Relaxed structures: C2/c Cu6Sn5(100) on P42/nmc HfO2(100)

1 cell of Cu6Sn5(100) on 4 of HfO2(100), with [010] along [010]; the film is strained by +4.9% and −1.5% in the plane and −1.2% along its normal. The learned potential PET-MAD placed the film on the substrate, for up to three pairs of terminations. DFT then relaxed up to 6 Å on each side of the interface, with the rest of the substrate held and the rest of the film rigid, and the same atoms of each slab alone.

The interface (36 Cu, 44 Hf, 88 O and 30 Sn atoms), relaxed in r2SCAN+rVV10:
198
Lattice="7.1284 0 0 0 10.3046 0 0 0 48" pbc="T T F"
O 1.782 0.911 6.599
O 5.346 0.911 6.599
O 1.782 6.063 6.599
O 5.346 6.063 6.599
O 1.781 3.343 6.664
O 5.345 3.343 6.664
O 1.781 8.495 6.664
O 5.345 8.495 6.664
Hf -0.001 2.046 6.939
Hf 3.564 2.046 6.939
Hf -0.001 7.199 6.939
Hf 3.564 7.199 6.939
Hf 1.782 4.676 8.204
Hf 5.347 4.676 8.204
Hf 1.782 9.829 8.204
Hf 5.347 9.829 8.204
O 0.001 0.693 8.451
O 3.565 0.693 8.451
O 3.563 3.313 8.498
O 7.128 3.313 8.498
O 0.001 5.846 8.451
O 3.565 5.846 8.451
O 3.563 8.465 8.498
O 7.128 8.465 8.498
O 1.781 4.135 10.264
O 5.345 4.135 10.264
O 1.781 9.288 10.264
O 5.345 9.288 10.264
O 1.783 1.568 10.42
O 5.347 1.568 10.42
Hf 0.002 2.522 10.431
Hf 3.566 2.522 10.431
O 1.783 6.72 10.42
O 5.347 6.72 10.42
Hf 0.002 7.675 10.431
Hf 3.566 7.675 10.431
Hf 1.782 0 12.104
Hf 5.346 0 12.104
O 0 1.038 12.104
O 3.564 1.038 12.104
O 0 3.615 12.104
O 3.564 3.615 12.104
Hf 1.782 5.152 12.104
Hf 5.346 5.152 12.104
O 0 6.191 12.104
O 3.564 6.191 12.104
O 0 8.767 12.104
O 3.564 8.767 12.104
O 1.782 1.538 13.886
O 5.346 1.538 13.886
Hf 0 2.576 13.886
Hf 3.564 2.576 13.886
O 1.782 4.114 13.886
O 5.346 4.114 13.886
O 1.782 6.69 13.886
O 5.346 6.69 13.886
Hf 0 7.729 13.886
Hf 3.564 7.729 13.886
O 1.782 9.266 13.886
O 5.346 9.266 13.886
Hf 1.782 0 15.668
Hf 5.346 0 15.668
O 0 1.038 15.668
O 3.564 1.038 15.668
O 0 3.615 15.668
O 3.564 3.615 15.668
Hf 1.782 5.152 15.668
Hf 5.346 5.152 15.668
O 0 6.191 15.668
O 3.564 6.191 15.668
O 0 8.767 15.668
O 3.564 8.767 15.668
O 1.782 1.538 17.45
O 5.346 1.538 17.45
Hf 0 2.576 17.45
Hf 3.564 2.576 17.45
O 1.782 4.114 17.45
O 5.346 4.114 17.45
O 1.782 6.69 17.45
O 5.346 6.69 17.45
Hf 0 7.729 17.45
Hf 3.564 7.729 17.45
O 1.782 9.266 17.45
O 5.346 9.266 17.45
Hf 1.782 0 19.232
Hf 5.346 0 19.232
O 0 1.038 19.232
O 3.564 1.038 19.232
O 0 3.615 19.232
O 3.564 3.615 19.232
Hf 1.782 5.152 19.232
Hf 5.346 5.152 19.232
O 0 6.191 19.232
O 3.564 6.191 19.232
O 0 8.767 19.232
O 3.564 8.767 19.232
O 5.354 1.612 20.949
Hf 0.048 2.51 20.945
O 5.339 6.764 20.948
Hf 3.516 7.662 20.944
O 1.817 1.527 21.026
Hf 3.576 2.601 20.998
O 1.793 4.134 21.025
O 1.748 6.679 21.026
Hf 7.117 7.753 20.998
O 1.772 9.287 21.025
O 5.192 4.178 21.058
O 5.501 9.33 21.058
O 7.11 3.565 22.697
O 3.583 8.717 22.697
O 0.036 0.967 22.793
O 3.66 0.967 22.826
O 3.528 6.119 22.793
O 7.033 6.119 22.826
O 3.365 3.55 22.917
Hf 1.707 5.048 22.93
O 0.2 8.702 22.917
Hf 1.857 10.2 22.93
Hf 5.274 4.965 22.962
Hf 5.419 10.117 22.962
Hf 7.071 2.423 24.374
Hf 3.622 7.575 24.374
Hf 3.761 2.291 24.473
O 5.321 3.672 24.51
Hf 6.931 7.444 24.474
O 5.371 8.825 24.509
O 5.423 1.169 24.624
O 1.801 1.525 24.564
O 5.27 6.322 24.624
O 1.763 6.678 24.564
O 1.281 4.099 24.734
O 2.284 9.251 24.734
Cu 1.724 1.787 26.653
Sn 0.67 4.591 26.728
Cu 1.843 6.939 26.653
Sn 2.896 9.743 26.728
Cu 6.611 2.465 27.571
Sn 4.04 2.677 27.581
Cu 5.362 5.077 27.631
Cu 4.085 7.617 27.571
Sn 6.656 7.832 27.581
Cu 5.334 10.232 27.631
Sn 0.591 0.349 28.668
Cu 1.659 3.116 28.748
Sn 2.976 5.501 28.668
Cu 1.908 8.269 28.748
Cu 5.293 1.405 29.602
Cu 5.404 6.558 29.601
Sn 6.465 3.967 29.898
Sn 4.231 9.119 29.897
Sn 2.893 1.852 30.623
Sn 0.675 7.004 30.624
Cu 1.789 4.517 30.84
Cu 1.779 9.67 30.841
Sn 6.477 0.306 31.758
Cu 5.181 2.707 31.79
Sn 4.219 5.459 31.758
Cu 5.516 7.859 31.79
Cu 1.785 0.798 32.882
Sn 0.382 3.374 32.881
Cu 2.966 3.374 32.881
Cu 1.784 5.947 32.883
Cu 0.601 8.527 32.882
Sn 3.185 8.527 32.881
Sn 4.219 1.29 34.008
Cu 5.181 4.039 33.974
Sn 6.476 6.444 34.007
Cu 5.514 9.19 33.975
Cu 1.767 2.237 34.948
Cu 1.802 7.388 34.947
Sn 2.864 4.858 35.159
Sn 0.704 10.014 35.16
Sn 6.427 2.745 35.951
Sn 4.268 7.898 35.952
Cu 5.365 0.216 36.163
Cu 5.33 5.37 36.163
Sn 2.922 1.045 37.009
Sn 0.646 6.2 37.007
Cu 1.659 3.497 37.206
Cu 1.911 8.652 37.204
Cu 5.335 1.723 38.195
Cu 6.518 4.15 38.201
Cu 5.366 6.881 38.194
Cu 4.181 9.302 38.202
Sn 3.912 4.623 38.284
Sn 6.787 9.774 38.281
Cu 3.012 2.352 39.302
Cu 1.483 5.031 39.324
Cu 0.559 7.502 39.307
Cu 2.087 10.173 39.324
Sn 0.509 2.256 39.908
Sn 3.061 7.404 39.906
Cu 5.199 3.128 40.223
Cu 5.502 8.277 40.227
Sn 4.494 0.467 40.635
Sn 6.201 5.622 40.638
Sn 3.097 4.328 41.349
Sn 0.473 9.487 41.351

The strained slab of C2/c Cu6Sn5(100) alone (36 Cu and 30 Sn atoms), relaxed in r2SCAN+rVV10:
66
Lattice="7.1284 0 0 0 10.3046 0 0 0 28.8" pbc="T T F"
Sn 0.881 4.536 6.924
Sn 2.695 9.688 6.924
Cu 1.695 1.833 7.279
Cu 1.879 6.987 7.277
Sn 4.07 2.544 7.938
Sn 6.634 7.698 7.938
Cu 6.621 2.686 8.196
Cu 5.564 5.037 8.184
Cu 4.083 7.838 8.197
Cu 5.139 10.187 8.184
Sn 0.523 0.397 9.134
Sn 3.051 5.551 9.133
Cu 1.72 3.271 9.268
Cu 1.855 8.421 9.27
Cu 5.335 1.463 10.148
Cu 5.37 6.616 10.148
Sn 6.521 4.06 10.463
Sn 4.182 9.213 10.464
Sn 2.896 1.928 11.141
Sn 0.679 7.08 11.142
Cu 1.839 4.606 11.401
Cu 1.735 9.759 11.401
Sn 6.481 0.36 12.309
Cu 5.184 2.762 12.341
Sn 4.222 5.514 12.308
Cu 5.519 7.914 12.34
Cu 1.788 0.852 13.433
Sn 0.385 3.429 13.432
Cu 2.969 3.428 13.431
Cu 1.787 6.002 13.433
Cu 0.604 8.582 13.432
Sn 3.189 8.581 13.432
Cu 5.185 4.093 14.525
Cu 5.517 9.245 14.526
Sn 4.222 1.345 14.558
Sn 6.48 6.498 14.557
Cu 1.77 2.292 15.499
Cu 1.805 7.442 15.497
Sn 2.867 4.913 15.71
Sn 0.708 10.068 15.71
Sn 6.43 2.8 16.501
Sn 4.271 7.953 16.503
Cu 5.368 0.27 16.713
Cu 5.333 5.424 16.713
Sn 2.925 1.1 17.559
Sn 0.65 6.254 17.557
Cu 1.662 3.552 17.756
Cu 1.914 8.706 17.755
Cu 5.339 1.778 18.745
Cu 5.369 6.936 18.744
Cu 6.521 4.205 18.752
Sn 3.916 4.677 18.834
Cu 4.184 9.357 18.753
Sn 6.79 9.829 18.832
Cu 3.015 2.407 19.852
Cu 1.486 5.086 19.875
Cu 0.562 7.557 19.857
Cu 2.09 10.228 19.875
Sn 0.512 2.311 20.459
Sn 3.065 7.458 20.456
Cu 5.203 3.182 20.774
Cu 5.505 8.332 20.777
Sn 4.497 0.522 21.186
Sn 6.205 5.677 21.189
Sn 3.1 4.383 21.9
Sn 0.476 9.541 21.902

The interface (36 Cu, 44 Hf, 88 O and 30 Sn atoms), relaxed in r2SCAN+rVV10:
198
Lattice="7.1284 0 0 0 10.3046 0 0 0 48" pbc="T T F"
O 1.782 0.911 6.587
O 5.346 0.911 6.587
O 1.782 6.063 6.587
O 5.346 6.063 6.587
O 1.781 3.343 6.652
O 5.345 3.343 6.652
O 1.781 8.495 6.652
O 5.345 8.495 6.652
Hf -0.001 2.046 6.927
Hf 3.564 2.046 6.927
Hf -0.001 7.199 6.927
Hf 3.564 7.199 6.927
Hf 1.782 4.676 8.192
Hf 5.347 4.676 8.192
Hf 1.782 9.829 8.192
Hf 5.347 9.829 8.192
O 0.001 0.693 8.439
O 3.565 0.693 8.439
O 0.001 5.846 8.439
O 3.565 5.846 8.439
O 3.563 3.313 8.486
O 7.128 3.313 8.486
O 3.563 8.465 8.486
O 7.128 8.465 8.486
O 1.781 4.135 10.252
O 5.345 4.135 10.252
O 1.781 9.288 10.252
O 5.345 9.288 10.252
O 1.783 1.568 10.408
O 5.347 1.568 10.408
Hf 0.002 2.522 10.418
Hf 3.566 2.522 10.418
O 1.783 6.72 10.408
O 5.347 6.72 10.408
Hf 0.002 7.675 10.418
Hf 3.566 7.675 10.418
Hf 1.782 0 12.092
Hf 5.346 0 12.092
O 0 1.038 12.092
O 3.564 1.038 12.092
O 0 3.615 12.092
O 3.564 3.615 12.092
Hf 1.782 5.152 12.092
Hf 5.346 5.152 12.092
O 0 6.191 12.092
O 3.564 6.191 12.092
O 0 8.767 12.092
O 3.564 8.767 12.092
O 1.782 1.538 13.874
O 5.346 1.538 13.874
Hf 0 2.576 13.874
Hf 3.564 2.576 13.874
O 1.782 4.114 13.874
O 5.346 4.114 13.874
O 1.782 6.69 13.874
O 5.346 6.69 13.874
Hf 0 7.729 13.874
Hf 3.564 7.729 13.874
O 1.782 9.266 13.874
O 5.346 9.266 13.874
Hf 1.782 0 15.656
Hf 5.346 0 15.656
O 0 1.038 15.656
O 3.564 1.038 15.656
O 0 3.615 15.656
O 3.564 3.615 15.656
Hf 1.782 5.152 15.656
Hf 5.346 5.152 15.656
O 0 6.191 15.656
O 3.564 6.191 15.656
O 0 8.767 15.656
O 3.564 8.767 15.656
O 1.782 1.538 17.438
O 5.346 1.538 17.438
Hf 0 2.576 17.438
Hf 3.564 2.576 17.438
O 1.782 4.114 17.438
O 5.346 4.114 17.438
O 1.782 6.69 17.438
O 5.346 6.69 17.438
Hf 0 7.729 17.438
Hf 3.564 7.729 17.438
O 1.782 9.266 17.438
O 5.346 9.266 17.438
Hf 1.782 0 19.22
Hf 5.346 0 19.22
O 0 1.038 19.22
O 3.564 1.038 19.22
O 0 3.615 19.22
O 3.564 3.615 19.22
Hf 1.782 5.152 19.22
Hf 5.346 5.152 19.22
O 0 6.191 19.22
O 3.564 6.191 19.22
O 0 8.767 19.22
O 3.564 8.767 19.22
O 1.755 1.642 20.914
Hf 7.05 2.496 20.924
O 1.81 6.794 20.913
Hf 3.644 7.648 20.923
O 5.278 1.515 21.016
Hf 3.527 2.615 20.995
O 5.319 4.119 21.017
O 5.415 6.667 21.015
Hf 0.039 7.766 20.994
O 5.372 9.272 21.017
O 1.966 4.217 21.055
O 1.598 9.37 21.055
O 0.036 3.566 22.657
O 3.528 8.719 22.657
O 3.407 0.963 22.827
O 7.037 0.981 22.778
O 0.157 6.115 22.826
O 3.656 6.134 22.778
O 3.708 3.553 22.937
Hf 5.471 5.06 22.899
O 6.986 8.706 22.936
Hf 5.221 10.213 22.899
Hf 1.914 4.947 22.983
Hf 1.65 10.1 22.983
Hf 7.091 2.472 24.35
Hf 3.603 7.625 24.349
Hf 3.255 2.264 24.49
Hf 0.309 7.416 24.489
O 1.58 1.163 24.627
O 5.245 1.557 24.567
O 1.722 3.661 24.553
O 1.985 6.316 24.627
O 5.448 6.709 24.567
O 1.843 8.814 24.554
O 5.89 4.145 24.692
O 4.803 9.298 24.691
Sn 4.502 4.317 26.466
Sn 6.194 9.468 26.465
Cu 5.136 1.57 26.61
Cu 5.563 6.722 26.61
Sn 2.733 0.629 27.393
Sn 0.839 5.783 27.393
Cu 2.042 3.439 27.598
Cu 1.532 8.59 27.603
Sn 6.76 2.766 28.338
Sn 3.942 7.919 28.343
Cu 5.194 0.157 28.646
Cu 5.507 5.309 28.646
Cu 4.156 2.629 28.691
Cu 6.545 7.783 28.691
Cu 1.895 2.006 29.652
Sn 3.034 4.82 29.719
Cu 1.678 7.155 29.654
Sn 0.538 9.975 29.718
Cu 5.434 3.791 30.62
Cu 5.267 8.944 30.622
Sn 4.231 1.203 30.874
Sn 6.47 6.355 30.874
Sn 0.707 3.303 31.607
Sn 2.866 8.456 31.606
Cu 1.804 0.681 31.818
Cu 1.769 5.832 31.818
Cu 5.519 2.484 32.791
Sn 4.222 4.884 32.759
Cu 5.184 7.637 32.792
Sn 6.48 10.038 32.76
Cu 0.604 1.817 33.883
Sn 3.188 1.817 33.882
Cu 1.787 4.396 33.884
Sn 0.384 6.97 33.882
Cu 2.969 6.97 33.882
Cu 1.788 9.546 33.884
Cu 5.517 1.153 34.977
Sn 6.479 3.9 35.008
Cu 5.184 6.305 34.976
Sn 4.222 9.053 35.009
Cu 1.805 2.956 35.948
Cu 1.77 8.106 35.95
Sn 0.707 0.33 36.161
Sn 2.867 5.485 36.161
Sn 4.232 2.447 36.918
Sn 6.47 7.599 36.917
Cu 5.287 5.003 37.133
Cu 5.414 10.153 37.133
Cu 1.896 1.629 38.143
Sn 0.557 3.943 38.118
Cu 1.677 6.784 38.144
Sn 3.022 9.095 38.118
Cu 4.176 0.979 39.09
Cu 5.194 3.538 39.135
Cu 6.528 6.131 39.089
Cu 5.509 8.687 39.137
Sn 6.797 0.805 39.462
Sn 3.908 5.962 39.462
Cu 2.114 0.177 40.224
Cu 1.466 5.329 40.223
Sn 2.69 2.97 40.489
Sn 0.886 8.121 40.493
Cu 5.158 2.099 41.106
Cu 5.55 7.25 41.11
Sn 6.217 4.598 41.423
Sn 4.491 9.751 41.425

The strained slab of C2/c Cu6Sn5(100) alone (36 Cu and 30 Sn atoms), relaxed in r2SCAN+rVV10:
66
Lattice="7.1284 0 0 0 10.3046 0 0 0 28.8" pbc="T T F"
Sn 4.565 4.212 6.893
Sn 6.14 9.365 6.894
Cu 5.172 1.565 7.217
Cu 5.53 6.716 7.22
Sn 2.696 0.677 7.758
Sn 0.881 5.829 7.758
Cu 2.107 3.486 8.099
Cu 1.47 8.639 8.099
Sn 6.798 2.839 8.897
Sn 3.907 7.997 8.898
Cu 5.191 0.15 9.18
Cu 4.16 2.667 9.21
Cu 5.518 5.297 9.179
Cu 6.546 7.817 9.209
Cu 1.901 1.979 10.137
Cu 1.677 7.131 10.136
Sn 3.033 4.848 10.201
Sn 0.544 9.999 10.202
Cu 5.439 3.82 11.158
Cu 5.267 8.973 11.158
Sn 4.233 1.225 11.394
Sn 6.473 6.377 11.393
Sn 0.709 3.314 12.12
Sn 2.868 8.467 12.118
Cu 1.806 0.692 12.33
Cu 1.771 5.843 12.33
Cu 5.521 2.495 13.303
Sn 4.224 4.895 13.271
Cu 5.186 7.647 13.304
Sn 6.483 10.048 13.272
Cu 0.606 1.827 14.396
Sn 3.191 1.828 14.395
Cu 1.789 4.407 14.397
Sn 0.387 6.98 14.395
Cu 2.971 6.981 14.395
Cu 1.79 9.557 14.396
Cu 5.519 1.164 15.489
Sn 6.481 3.911 15.521
Cu 5.187 6.316 15.488
Sn 4.224 9.064 15.522
Cu 1.807 2.966 16.46
Cu 1.772 8.117 16.462
Sn 0.71 0.341 16.674
Sn 2.869 5.496 16.673
Sn 4.234 2.458 17.431
Sn 6.473 7.61 17.429
Cu 5.29 5.014 17.646
Cu 5.416 10.164 17.646
Sn 0.559 3.954 18.63
Sn 3.024 9.106 18.631
Cu 1.899 1.64 18.656
Cu 1.68 6.795 18.656
Cu 4.179 0.99 19.602
Cu 5.196 3.548 19.648
Cu 6.53 6.142 19.602
Cu 5.511 8.698 19.65
Sn 6.799 0.816 19.975
Sn 3.91 5.973 19.974
Cu 2.116 0.187 20.737
Cu 1.468 5.339 20.736
Sn 2.693 2.981 21.002
Sn 0.888 8.131 21.006
Cu 5.16 2.109 21.619
Cu 5.552 7.261 21.622
Sn 6.219 4.609 21.936
Sn 4.493 9.762 21.938

The interface (36 Cu, 44 Hf, 88 O and 30 Sn atoms), relaxed in r2SCAN+rVV10:
198
Lattice="7.1284 0 0 0 10.3046 0 0 0 48" pbc="T T F"
O 1.782 0.911 6.556
O 5.346 0.911 6.556
O 1.781 3.343 6.621
O 5.345 3.343 6.621
O 1.782 6.063 6.556
O 5.346 6.063 6.556
O 1.781 8.495 6.621
O 5.345 8.495 6.621
Hf -0.001 2.046 6.896
Hf 3.564 2.046 6.896
Hf -0.001 7.199 6.896
Hf 3.564 7.199 6.896
Hf 1.782 4.676 8.16
Hf 5.347 4.676 8.16
Hf 1.782 9.829 8.16
Hf 5.347 9.829 8.16
O 0.001 0.693 8.408
O 3.565 0.693 8.408
O 0.001 5.846 8.408
O 3.565 5.846 8.408
O 3.563 3.313 8.454
O 7.128 3.313 8.454
O 3.563 8.465 8.454
O 7.128 8.465 8.454
O 1.781 4.135 10.221
O 5.345 4.135 10.221
O 1.781 9.288 10.221
O 5.345 9.288 10.221
O 1.783 1.568 10.377
O 5.347 1.568 10.377
Hf 0.002 2.522 10.387
Hf 3.566 2.522 10.387
O 1.783 6.72 10.377
O 5.347 6.72 10.377
Hf 0.002 7.675 10.387
Hf 3.566 7.675 10.387
Hf 1.782 0 12.06
Hf 5.346 0 12.06
O 0 1.038 12.06
O 3.564 1.038 12.06
O 0 3.615 12.06
O 3.564 3.615 12.06
Hf 1.782 5.152 12.06
Hf 5.346 5.152 12.06
O 0 6.191 12.06
O 3.564 6.191 12.06
O 0 8.767 12.06
O 3.564 8.767 12.06
O 1.782 1.538 13.842
O 5.346 1.538 13.842
Hf 0 2.576 13.842
Hf 3.564 2.576 13.842
O 1.782 4.114 13.842
O 5.346 4.114 13.842
O 1.782 6.69 13.842
O 5.346 6.69 13.842
Hf 0 7.729 13.842
Hf 3.564 7.729 13.842
O 1.782 9.266 13.842
O 5.346 9.266 13.842
Hf 1.782 0 15.624
Hf 5.346 0 15.624
O 0 1.038 15.624
O 3.564 1.038 15.624
O 0 3.615 15.624
O 3.564 3.615 15.624
Hf 1.782 5.152 15.624
Hf 5.346 5.152 15.624
O 0 6.191 15.624
O 3.564 6.191 15.624
O 0 8.767 15.624
O 3.564 8.767 15.624
O 1.782 1.538 17.407
O 5.346 1.538 17.407
Hf 0 2.576 17.407
Hf 3.564 2.576 17.407
O 1.782 4.114 17.407
O 5.346 4.114 17.407
O 1.782 6.69 17.407
O 5.346 6.69 17.407
Hf 0 7.729 17.407
Hf 3.564 7.729 17.407
O 1.782 9.266 17.407
O 5.346 9.266 17.407
Hf 1.782 0 19.189
Hf 5.346 0 19.189
O 0 1.038 19.189
O 3.564 1.038 19.189
O 0 3.615 19.189
O 3.564 3.615 19.189
Hf 1.782 5.152 19.189
Hf 5.346 5.152 19.189
O 0 6.191 19.189
O 3.564 6.191 19.189
O 0 8.767 19.189
O 3.564 8.767 19.189
O 5.368 1.644 20.876
Hf 0.077 2.493 20.888
O 5.324 6.796 20.876
Hf 3.488 7.646 20.888
O 1.847 1.515 20.981
Hf 3.596 2.612 20.958
O 1.808 4.12 20.987
O 5.161 4.218 21.024
O 1.717 6.668 20.982
Hf 7.096 7.765 20.958
O 1.756 9.272 20.987
O 5.532 9.37 21.024
O 7.085 3.565 22.625
O 3.608 8.717 22.625
O 0.074 0.977 22.738
O 3.49 6.129 22.738
O 3.717 0.953 22.802
O 6.975 6.106 22.802
O 3.422 3.547 22.906
Hf 1.668 5.044 22.888
O 0.143 8.699 22.906
Hf 1.895 10.196 22.888
Hf 5.222 4.939 22.953
Hf 5.47 10.092 22.953
Hf 0.03 2.464 24.303
Hf 3.534 7.615 24.303
O 1.861 1.507 24.512
Hf 3.855 2.256 24.454
O 5.399 3.651 24.528
O 1.703 6.66 24.512
Hf 6.838 7.409 24.455
O 5.294 8.804 24.528
O 5.536 1.156 24.608
O 5.156 6.308 24.609
O 1.272 4.094 24.662
O 2.292 9.247 24.663
Cu 2.031 1.461 26.532
Cu 1.534 6.614 26.532
Sn 2.626 4.179 26.55
Sn 0.941 9.332 26.55
Sn 4.445 0.818 27.369
Sn 6.25 5.969 27.369
Cu 5.264 3.482 27.63
Cu 5.432 8.635 27.63
Sn 0.62 2.601 28.375
Sn 2.948 7.753 28.373
Cu 1.981 0.181 28.651
Cu 1.586 5.333 28.651
Cu 5.374 2.023 29.619
Cu 5.322 7.175 29.619
Sn 3.906 4.582 29.679
Cu 6.519 4.601 29.698
Sn 6.791 9.734 29.68
Cu 4.177 9.752 29.697
Sn 2.952 1.571 30.71
Cu 1.586 3.899 30.736
Sn 0.616 6.725 30.709
Cu 1.982 9.053 30.736
Cu 5.366 0.566 31.673
Cu 5.33 5.716 31.675
Sn 6.428 3.096 31.885
Sn 4.268 8.245 31.886
Sn 0.703 0.056 32.679
Sn 2.863 5.208 32.677
Cu 1.766 2.584 32.889
Cu 1.801 7.738 32.889
Sn 4.219 1.637 33.83
Sn 6.477 6.79 33.831
Cu 5.18 4.389 33.863
Cu 5.515 9.541 33.862
Cu 1.783 1.149 34.956
Sn 0.381 3.722 34.954
Cu 2.966 3.723 34.953
Cu 1.785 6.298 34.955
Cu 0.6 8.874 34.955
Sn 3.185 8.874 34.954
Cu 5.181 3.057 36.047
Cu 5.513 8.211 36.048
Sn 6.476 0.652 36.079
Sn 4.218 5.806 36.08
Cu 1.832 4.906 37.011
Cu 1.734 10.06 37.01
Sn 2.891 2.224 37.259
Sn 0.675 7.375 37.26
Sn 6.52 4.358 37.935
Sn 4.176 9.511 37.936
Cu 5.35 1.733 38.229
Cu 5.343 6.884 38.229
Cu 1.698 3.55 39.13
Cu 1.874 8.699 39.129
Sn 0.523 0.652 39.289
Sn 3.046 5.808 39.288
Cu 5.137 0.162 40.214
Cu 6.618 2.958 40.191
Cu 5.562 5.317 40.213
Cu 4.081 8.11 40.189
Sn 4.064 2.788 40.394
Sn 6.634 7.943 40.395
Cu 1.692 2.113 41.123
Cu 1.879 7.269 41.126
Sn 0.857 4.834 41.482
Sn 2.715 9.985 41.486

The strained slab of C2/c Cu6Sn5(100) alone (36 Cu and 30 Sn atoms), relaxed in r2SCAN+rVV10:
66
Lattice="7.1284 0 0 0 10.3046 0 0 0 28" pbc="T T F"
Sn 3.04 4.635 6.516
Sn 0.527 9.789 6.518
Sn 4.46 0.817 7.155
Sn 6.231 5.969 7.154
Cu 5.187 3.485 7.627
Cu 5.508 8.638 7.627
Sn 0.471 2.515 7.95
Sn 3.096 7.666 7.951
Cu 2.989 2.684 8.53
Cu 0.576 7.834 8.528
Cu 2.027 0.297 8.601
Cu 1.54 5.447 8.6
Cu 5.33 2.047 9.641
Cu 6.556 4.496 9.615
Sn 3.945 4.897 9.605
Cu 5.366 7.2 9.642
Cu 4.14 9.648 9.616
Sn 6.751 10.047 9.605
Cu 1.66 3.878 10.665
Cu 1.907 9.031 10.666
Sn 2.93 1.433 10.851
Sn 0.637 6.585 10.851
Cu 5.366 0.593 11.686
Cu 5.33 5.744 11.688
Sn 6.428 3.123 11.899
Sn 4.268 8.272 11.899
Sn 0.703 0.083 12.692
Sn 2.862 5.236 12.69
Cu 1.766 2.612 12.902
Cu 1.8 7.765 12.902
Sn 4.219 1.664 13.843
Sn 6.477 6.817 13.844
Cu 5.18 4.416 13.876
Cu 5.515 9.569 13.876
Cu 1.783 1.176 14.969
Sn 0.381 3.749 14.967
Cu 2.966 3.75 14.967
Cu 1.784 6.326 14.968
Cu 0.6 8.901 14.968
Sn 3.185 8.901 14.967
Sn 6.476 0.68 16.093
Cu 5.181 3.084 16.06
Sn 4.218 5.833 16.093
Cu 5.513 8.238 16.061
Cu 1.832 4.933 17.024
Cu 1.733 10.087 17.023
Sn 2.891 2.251 17.272
Sn 0.674 7.403 17.273
Sn 6.52 4.386 17.948
Sn 4.176 9.539 17.949
Cu 5.349 1.76 18.242
Cu 5.343 6.911 18.242
Cu 1.698 3.578 19.143
Cu 1.874 8.726 19.143
Sn 0.522 0.679 19.302
Sn 3.046 5.835 19.301
Cu 5.137 0.189 20.227
Cu 6.618 2.986 20.204
Cu 5.562 5.344 20.226
Cu 4.081 8.137 20.202
Sn 4.064 2.815 20.407
Sn 6.634 7.97 20.409
Cu 1.692 2.14 21.136
Cu 1.879 7.296 21.139
Sn 0.857 4.862 21.495
Sn 2.715 10.012 21.499
